Relaxed structures: Pbam Ca2SnO4(111) on I-42d CuInS2(101)

1 cell of Ca2SnO4(111) on 2 of CuInS2(101), with [10-1] along [11-1]; the film is strained by +4.7% and −2.5% in the plane and −0.8% along its normal. The learned potential PET-MAD placed the film on the substrate, for up to three pairs of terminations. DFT then relaxed up to 6 Å on each side of the interface, with the rest of the substrate held and the rest of the film rigid, and the same atoms of each slab alone.

The strained slab of Pbam Ca2SnO4(111) alone (28 Ca, 56 O and 14 Sn atoms), relaxed in r2SCAN+rVV10:
98
Lattice="-2.7485 6.1944 0 -8.2456 -6.1944 0 0 0 32" pbc="T T F"
O -6.749 -2.376 7.086
Ca -2.57 0.406 7.386
Ca -7.342 -0.142 7.494
O -9.461 0.574 7.497
O -4.762 0.334 7.58
O -3.084 2.646 7.653
Sn -7.563 -3.875 8.068
O -6.932 2.156 8.064
Sn -4.983 2.311 8.129
Ca -2.481 4.954 8.187
Ca -4.955 -1.874 8.435
O -2.414 -1.704 8.412
O -0.818 1.013 8.673
O -8.866 -2.311 8.893
O -6.601 -0.531 9.68
O -6.7 -3.623 9.921
Ca -2.269 2.363 9.947
O -4.703 2.233 10.158
Ca -7.436 1.629 10.297
O -3.003 4.588 10.42
Sn -7.776 -1.897 10.626
Sn -4.987 4.339 10.609
O -4.214 -2.144 10.7
Ca -8.091 -5.493 10.905
Ca -4.921 0.054 11.227
O -2.452 0.208 11.161
O -8.966 -3.302 11.545
O -8.799 -0.222 11.476
O -6.696 -1.692 12.441
O -6.518 1.386 12.396
Ca -2.322 4.206 12.641
O -4.758 4.084 12.715
Ca -4.638 -2.629 12.985
O -0.242 0.251 13.142
Sn -7.719 -0.009 13.296
Sn -2.224 -0.009 13.296
O -4.206 -0.269 13.45
Ca -8.055 -3.583 13.605
O -2.438 2.092 13.878
Ca -4.875 1.971 13.95
O -8.925 -1.402 14.197
O -8.747 1.673 14.151
O -6.66 0.193 15.146
O -6.482 3.27 15.101
Ca -10.532 -0.104 15.346
O -1.974 -0.226 15.42
Ca -4.603 -0.745 15.69
O -8.451 -4.059 15.847
Sn -7.684 1.875 16.001
Sn -2.188 1.875 16.001
O -4.17 1.615 16.155
Ca -8.019 -1.699 16.311
O -2.402 3.976 16.582
Ca -4.84 3.855 16.655
O -5.962 -2.637 16.856
O -8.889 0.483 16.902
O -3.698 -1.04 17.806
O -6.624 2.077 17.851
Ca -7.748 -4.414 18.051
O -1.938 1.659 18.125
Ca -4.567 1.139 18.395
O -8.416 -2.175 18.552
Sn -4.9 -2.435 18.706
Sn -2.153 3.759 18.706
O -4.135 3.5 18.86
Ca -7.983 0.185 19.015
O -10.612 -0.334 19.288
Ca -2.055 -0.455 19.36
O -6.105 -3.827 19.607
O -5.927 -0.753 19.561
O -3.82 -2.221 20.521
O -3.654 0.856 20.452
Ca -7.702 -2.499 20.78
O -1.923 3.538 20.836
Ca -4.531 3.043 21.097
O -8.409 -0.3 21.301
Sn -10.384 -0.592 21.396
Sn -4.845 -0.547 21.38
O -1.372 -0.844 21.583
Ca -7.931 2.122 21.7
O -7.923 -4.682 21.836
O -5.916 1.186 22.072
Ca -2.109 1.382 22.051
O -6.019 -1.917 22.324
O -3.753 -0.137 23.109
O -3.554 2.739 23.319
O -10.206 -0.743 23.591
Ca -7.677 -0.576 23.578
Ca -1.891 -1.209 23.824
Sn -7.639 -4.751 23.872
Sn -5.06 1.437 23.939
O -8.433 1.59 23.933
O -7.86 -2.777 24.431
O -1.295 1.096 24.358
Ca -5.276 -2.307 24.526
O -5.896 3.182 24.541
Ca -1.811 3.335 24.626
O -5.873 -0.073 24.91

The interface (28 Ca, 20 Cu, 20 In, 56 O, 40 S and 14 Sn atoms), relaxed in r2SCAN+rVV10:
178
Lattice="-2.7485 6.1944 0 -8.2456 -6.1944 0 0 0 56" pbc="T T F"
S -6.893 -0.528 6.558
S -1.396 -0.528 6.558
S -9.383 -2.906 7.759
S -3.886 -2.906 7.759
In -7.856 1.217 7.842
In -2.358 1.217 7.842
In -5.48 -1.175 8.423
In -2.731 5.019 8.423
S -9.729 0.827 9.34
S -4.232 0.827 9.34
Cu -8.348 -3.522 9.698
Cu -5.6 2.673 9.698
S -7.009 -1.733 10.342
S -4.26 4.461 10.342
Cu -8.227 0.115 10.944
Cu -2.73 0.115 10.944
S -6.885 1.922 11.454
S -1.388 1.922 11.454
In -5.497 -2.343 12.202
In -2.748 3.852 12.202
S -9.46 -0.489 12.818
S -3.963 -0.489 12.818
In -8.246 -4.83 13.433
In -5.497 1.364 13.433
S -6.871 -2.906 14.192
S -4.123 3.289 14.192
Cu -8.246 -1.123 14.665
Cu -2.748 -1.123 14.665
S -7.031 0.73 15.281
S -1.534 0.73 15.281
Cu -5.497 -3.61 15.897
Cu -2.748 2.584 15.897
S -9.62 -1.828 16.369
S -4.123 -1.828 16.369
In -8.246 -6.098 17.128
In -5.497 0.097 17.128
S -6.712 -4.244 17.744
S -3.963 1.95 17.744
In -8.246 -2.391 18.36
In -5.497 3.803 18.36
S -6.871 -0.467 19.118
S -1.374 -0.467 19.118
Cu -8.246 1.316 19.591
Cu -2.748 1.316 19.591
S -4.282 -3.025 20.207
S -1.534 3.17 20.207
Cu -5.497 -1.171 20.823
Cu -2.748 5.023 20.823
S -9.62 0.611 21.296
S -4.123 0.611 21.296
In -8.246 -3.659 22.055
In -5.497 2.536 22.055
S -6.712 -1.805 22.67
S -3.963 4.389 22.67
In -8.246 0.048 23.286
In -2.748 0.048 23.286
S -6.871 1.973 24.045
S -1.374 1.973 24.045
Cu -5.497 -2.439 24.518
Cu -2.748 3.755 24.518
S -9.78 -0.586 25.133
S -4.282 -0.586 25.133
Cu -5.45 1.293 25.698
Cu -8.256 -4.937 25.778
S -6.897 -3.129 26.183
S -4.12 3.072 26.218
In -8.326 -1.285 27.021
In -2.684 -1.153 26.968
S -6.78 0.607 27.433
S -1.17 0.676 27.701
In -5.511 -3.745 28.132
In -2.808 2.483 28.269
S -4.185 -1.726 28.943
Cu -5.237 0.24 28.941
S -9.736 -1.714 29.016
Cu -0.621 0.987 29.851
S -6.655 -4.422 30.13
Cu -8.11 -2.732 30.066
S -4.316 1.873 30.072
Cu -5.231 4.036 30.205
O -1.452 1.341 31.563
Ca -5.604 -2.047 31.768
O -4.346 4.47 31.845
O -7.882 -2.073 32.017
Ca -2.238 3.619 32.015
O -6.171 0.162 32.255
Sn -8.094 -0.089 32.623
Sn -2.485 -0.042 32.585
O -10.039 -0.307 32.657
Ca -5.627 2.44 32.686
Ca -7.963 -4.291 32.995
O -8.217 2.073 33.05
O -3.877 -1.417 33.211
O -3.644 1.541 33.377
O -9.652 -2.98 34.194
O -1.534 0.133 34.395
Ca -5.379 -0.133 34.492
O -7.802 -0.235 34.676
Ca -10.492 -0.794 34.85
O -6.049 2.119 34.967
Sn -8.044 1.879 35.16
Sn -2.579 1.862 35.168
O -7.285 -4.588 35.264
Ca -2.914 -1.755 35.432
O -5.507 -2.239 35.716
Ca -7.983 -2.388 35.773
O -3.603 3.536 36.008
O -3.77 0.449 36.058
O -9.574 -1.061 36.938
O -1.507 2.056 36.984
Ca -5.379 1.76 37.184
O -7.815 1.638 37.257
Ca -7.695 -5.076 37.528
O -3.298 -2.195 37.684
Sn -5.281 -2.456 37.838
Sn -2.531 3.739 37.839
O -7.263 -2.715 37.992
Ca -2.866 0.165 38.148
O -5.495 -0.354 38.42
Ca -7.932 -0.475 38.493
O -3.736 2.346 38.74
O -3.558 5.421 38.694
O -9.539 0.824 39.643
O -9.717 -2.254 39.689
Ca -5.343 3.644 39.889
O -5.031 -2.672 39.962
Ca -7.66 -3.191 40.232
O -3.263 -0.311 40.389
Sn -5.245 -0.571 40.543
Sn -2.495 5.623 40.544
O -7.227 -0.831 40.697
Ca -2.83 2.049 40.853
O -5.459 1.53 41.125
Ca -7.896 1.409 41.198
O -0.774 1.111 41.399
O -3.7 4.231 41.445
O -6.755 -3.486 42.348
O -9.681 -0.369 42.394
Ca -2.559 -0.666 42.593
O -4.995 -0.788 42.667
Ca -7.624 -1.307 42.938
O -3.227 1.573 43.094
Sn -7.956 -4.881 43.249
Sn -5.21 1.313 43.248
O -7.191 1.053 43.403
Ca -2.794 3.933 43.558
O -5.423 3.414 43.83
Ca -5.112 -2.901 43.903
O -8.983 -3.199 44.104
O -0.916 -0.079 44.15
O -6.711 -1.591 44.994
O -6.877 -4.667 45.063
Ca -2.513 1.25 45.322
O -4.98 1.092 45.378
Ca -7.587 0.597 45.639
O -3.22 3.448 45.843
Sn -7.901 -2.993 45.922
Sn -5.195 3.156 45.938
O -4.428 -3.29 46.125
Ca -2.742 5.87 46.242
O -2.735 -0.933 46.379
O -8.972 -1.261 46.614
Ca -5.165 -1.065 46.593
O -0.83 1.831 46.867
O -6.809 -2.583 47.652
O -6.611 0.293 47.862
O -5.017 3.005 48.134
Ca -2.488 3.172 48.12
Ca -4.948 -3.656 48.366
Sn -2.45 -1.003 48.414
Sn -8.117 -1.009 48.481
O -3.244 5.339 48.475
O -4.352 -1.35 48.9
O -2.671 0.971 48.974
Ca -8.332 -4.753 49.068
O -8.953 0.735 49.083
Ca -4.868 0.889 49.169
O -8.93 -2.519 49.453
